Relaxed surfaces of In4Al2S9 (Cmc21)

Miller indices refer to the conventional cell with roughly a = 11.5 Å, b = 19.2 Å, c = 6.2 Å. A slab's termination, or an adsorbate's site, needn't be the most stable one. Unless it was free, the lattice is the bulk crystal's, which may come from another functional.

A (010) slab (8 Al, 16 In and 36 S atoms), relaxed in r2SCAN+rVV10:
60
Lattice="6.209 0 0 0 11.4801 0 0 0 31.1039" pbc="T T F"
S 1.724 3.658 7.173
S 1.724 7.822 7.173
S 1.766 0 7.254
S 5.129 5.74 7.846
S 4.859 1.914 8.009
S 4.859 9.566 8.009
In 2.737 5.74 8.075
Al 2.641 1.865 8.211
Al 2.641 9.615 8.211
In 6.092 0 9.152
In 6.154 3.803 9.159
In 6.154 7.677 9.159
S 1.506 1.893 10.216
S 1.459 5.74 10.237
S 1.506 9.587 10.216
S 4.584 0 11.303
S 4.613 3.849 11.308
S 4.613 7.631 11.308
In 3.052 1.939 12.354
In 2.987 5.74 12.372
In 3.052 9.542 12.354
Al 5.743 3.879 13.317
Al 5.743 7.601 13.317
In 5.839 0 13.498
S 1.752 3.826 13.502
S 1.752 7.655 13.502
S 2.03 0 13.674
S 4.862 5.74 14.277
S 4.81 2.089 14.35
S 4.81 9.391 14.35
S 1.705 2.089 16.754
S 1.757 5.74 16.827
S 1.705 9.391 16.754
S 5.135 0 17.43
In 2.735 0 17.606
S 4.857 3.826 17.602
S 4.857 7.655 17.602
Al 2.638 3.879 17.787
Al 2.638 7.601 17.787
In 6.092 5.74 18.732
In 6.156 1.939 18.75
In 6.156 9.542 18.75
S 1.479 0 19.801
S 1.508 3.849 19.796
S 1.508 7.631 19.796
S 4.61 1.893 20.888
S 4.563 5.74 20.867
S 4.61 9.587 20.888
In 3.049 3.803 21.945
In 3.049 7.677 21.945
In 2.988 0 21.951
Al 5.746 1.865 22.892
Al 5.746 9.615 22.892
In 5.842 5.74 23.029
S 1.754 1.914 23.095
S 1.754 9.566 23.095
S 2.024 5.74 23.258
S 4.87 0 23.85
S 4.829 3.658 23.931
S 4.829 7.822 23.931

A (010) slab (12 Al, 24 In and 54 S atoms), relaxed in r2SCAN+rVV10 with the first 30 atoms held:
90
Lattice="6.209 0 0 0 11.4801 0 0 0 40.6773" pbc="T T F"
S 1.703 2.094 16.743
S 1.703 9.386 16.743
S 1.752 5.74 16.824
S 5.135 0 17.421
In 2.733 0 17.583
S 4.858 3.83 17.607
S 4.858 7.65 17.607
Al 2.639 3.881 17.78
Al 2.639 7.599 17.78
In 6.158 1.937 18.744
In 6.092 5.74 18.746
In 6.158 9.543 18.744
S 1.483 0 19.781
S 1.513 3.849 19.791
S 1.513 7.631 19.791
S 4.618 1.891 20.886
S 4.587 5.74 20.896
S 4.618 9.589 20.886
In 2.988 0 21.932
In 3.053 3.803 21.934
In 3.053 7.677 21.934
Al 5.744 1.859 22.897
Al 5.744 9.621 22.897
S 1.754 1.91 23.07
In 5.838 5.74 23.095
S 1.754 9.57 23.07
S 2.03 5.74 23.257
S 4.857 0 23.853
S 4.808 3.646 23.934
S 4.808 7.834 23.934
S 1.724 3.658 7.173
S 1.724 7.822 7.173
S 1.766 0 7.254
S 5.129 5.74 7.846
S 4.859 1.914 8.009
S 4.859 9.566 8.009
In 2.737 5.74 8.075
Al 2.641 1.865 8.211
Al 2.641 9.615 8.211
In 6.092 0 9.152
In 6.154 3.803 9.159
In 6.154 7.677 9.159
S 1.506 1.893 10.216
S 1.459 5.74 10.237
S 1.506 9.587 10.216
S 4.584 0 11.303
S 4.613 3.849 11.308
S 4.613 7.631 11.308
In 3.052 1.939 12.354
In 2.987 5.74 12.372
In 3.052 9.542 12.354
Al 5.743 3.879 13.317
Al 5.743 7.601 13.317
In 5.839 0 13.498
S 1.752 3.826 13.502
S 1.752 7.655 13.502
S 2.03 0 13.674
S 4.862 5.74 14.277
S 4.81 2.089 14.35
S 4.81 9.391 14.35
S 1.705 3.651 26.327
S 1.705 7.829 26.327
S 1.757 0 26.4
S 5.135 5.74 27.003
S 4.857 1.915 27.176
In 2.735 5.74 27.179
S 4.857 9.566 27.176
Al 2.638 1.861 27.36
Al 2.638 9.619 27.36
In 6.092 0 28.305
In 6.156 3.802 28.324
In 6.156 7.679 28.324
S 1.508 1.891 29.37
S 1.479 5.74 29.374
S 1.508 9.589 29.37
S 4.563 0 30.44
S 4.61 3.847 30.461
S 4.61 7.633 30.461
In 3.049 1.937 31.519
In 2.988 5.74 31.525
In 3.049 9.543 31.519
Al 5.746 3.875 32.466
Al 5.746 7.605 32.466
In 5.842 0 32.603
S 1.754 3.826 32.668
S 1.754 7.654 32.668
S 2.024 0 32.831
S 4.87 5.74 33.423
S 4.829 2.082 33.504
S 4.829 9.399 33.504
